Relaxed structures from a DFT study of interstitial H next to interstitial H in SnO (P4/nmm)

They can include metastable forms, forms that only their symmetry keeps from distorting, and reference structures, such as a clean host or a free molecule. Many lattices were held, and may come from another functional. Learned potentials proposed many of the starting structures, and made any amorphous part.

A supercell with the defect (2 H, 60 O and 60 Sn atoms), relaxed in r2SCAN:
122
Lattice="-3.8079 -7.6159 9.8774 7.6159 3.8079 9.8774 -7.6159 11.4238 0" pbc="T T T"
Sn -2.844 4.755 1.129
Sn -6.661 8.607 1.071
H 0.947 0.96 3.135
Sn -4.738 2.858 3.795
Sn -0.952 6.647 3.811
Sn -4.76 6.679 3.803
Sn -0.94 -0.937 3.905
H 0.938 0.962 3.887
Sn -0.942 2.85 3.914
Sn -4.775 10.484 3.899
O -4.755 0.95 4.935
O -4.76 4.768 4.942
O -6.664 6.665 4.949
O -0.951 8.56 4.945
O -0.953 -2.865 4.993
O -2.865 -0.954 4.998
O -2.87 2.864 5.005
O -0.956 4.772 5.013
O -2.858 6.665 4.957
O -4.757 8.56 4.995
O -2.846 10.464 4.99
O 0.95 -0.97 5.113
O 2.875 0.949 5.111
O -0.976 0.956 5.121
O 0.952 2.88 5.125
Sn -2.871 -2.873 6.115
Sn -6.666 4.752 6.082
Sn -2.876 4.777 6.135
Sn -2.841 8.555 6.126
Sn -2.896 0.953 6.169
Sn 0.952 4.798 6.178
Sn -6.659 8.535 6.165
Sn -2.824 12.368 6.162
Sn 0.951 0.952 6.277
Sn -8.522 2.811 8.584
Sn -8.528 6.706 8.589
Sn -0.991 14.24 8.588
Sn -4.762 -0.942 8.702
Sn -0.952 -0.934 8.722
Sn -4.746 2.859 8.711
Sn 2.844 2.853 8.725
Sn -4.747 6.669 8.716
Sn -0.951 6.659 8.745
Sn 2.844 6.667 8.712
Sn -4.759 10.47 8.737
Sn -0.951 10.451 8.708
Sn -0.957 2.865 8.753
O -2.856 -4.736 9.669
O -10.468 2.831 9.659
O -8.543 4.756 9.658
O 6.642 4.762 9.668
O -4.768 -2.858 9.827
O -0.946 -2.856 9.824
O -8.559 0.952 9.816
O -6.667 2.845 9.824
O 4.768 2.848 9.829
O -6.671 6.674 9.825
O 4.763 6.676 9.831
O -0.956 12.376 9.814
O -6.664 -0.953 9.861
O -2.858 -0.958 9.868
O 0.948 -0.948 9.887
O -4.759 0.951 9.866
O -0.957 0.956 9.897
O 2.86 0.952 9.888
O -2.862 2.86 9.895
O 0.954 2.857 9.896
O -4.771 4.762 9.872
O -0.952 4.76 9.91
O 2.867 4.758 9.869
O -2.858 6.664 9.894
O 0.959 6.663 9.891
O -4.761 8.569 9.886
O -0.948 8.564 9.893
O 2.856 8.57 9.871
O -2.851 10.467 9.879
O 0.955 10.475 9.862
Sn -2.851 -6.668 10.729
Sn -2.858 -2.898 10.958
Sn 0.934 -2.872 11.012
Sn -2.867 0.94 11.037
Sn 0.956 0.949 11.045
Sn -6.677 0.958 11
Sn 4.783 0.963 11.008
Sn -6.71 4.758 10.954
Sn -2.873 4.762 11.047
Sn 0.969 4.763 11.045
Sn 4.807 4.763 10.96
Sn -2.856 8.571 11.043
Sn 0.961 8.579 11.035
Sn -0.958 2.853 13.639
Sn -0.948 6.665 13.641
Sn -0.962 -0.969 13.675
Sn 2.851 -0.949 13.656
Sn -4.779 2.853 13.67
Sn 2.878 2.858 13.665
Sn -4.786 6.659 13.668
Sn -0.944 10.493 13.67
Sn -0.968 -4.771 13.785
O 2.853 -2.852 14.809
O -2.855 -0.953 14.834
O 0.951 -0.947 14.814
O -0.958 0.955 14.797
O 2.857 0.95 14.812
O -2.862 2.856 14.801
O 0.954 2.856 14.783
O -4.764 4.758 14.816
O -0.952 4.758 14.793
O -2.86 6.664 14.791
O 0.958 6.662 14.8
O -0.95 8.567 14.795
O -2.858 10.469 14.807
O 0.958 -4.759 14.876
O -0.95 -2.844 14.877
Sn -2.852 4.76 15.95
Sn 0.95 4.753 15.949
Sn -2.853 8.562 15.944
Sn 0.967 -2.837 15.995
Sn -2.852 0.961 15.967
Sn 0.946 0.963 15.954
Sn 2.813 -0.907 18.471
Sn -0.949 2.841 18.576
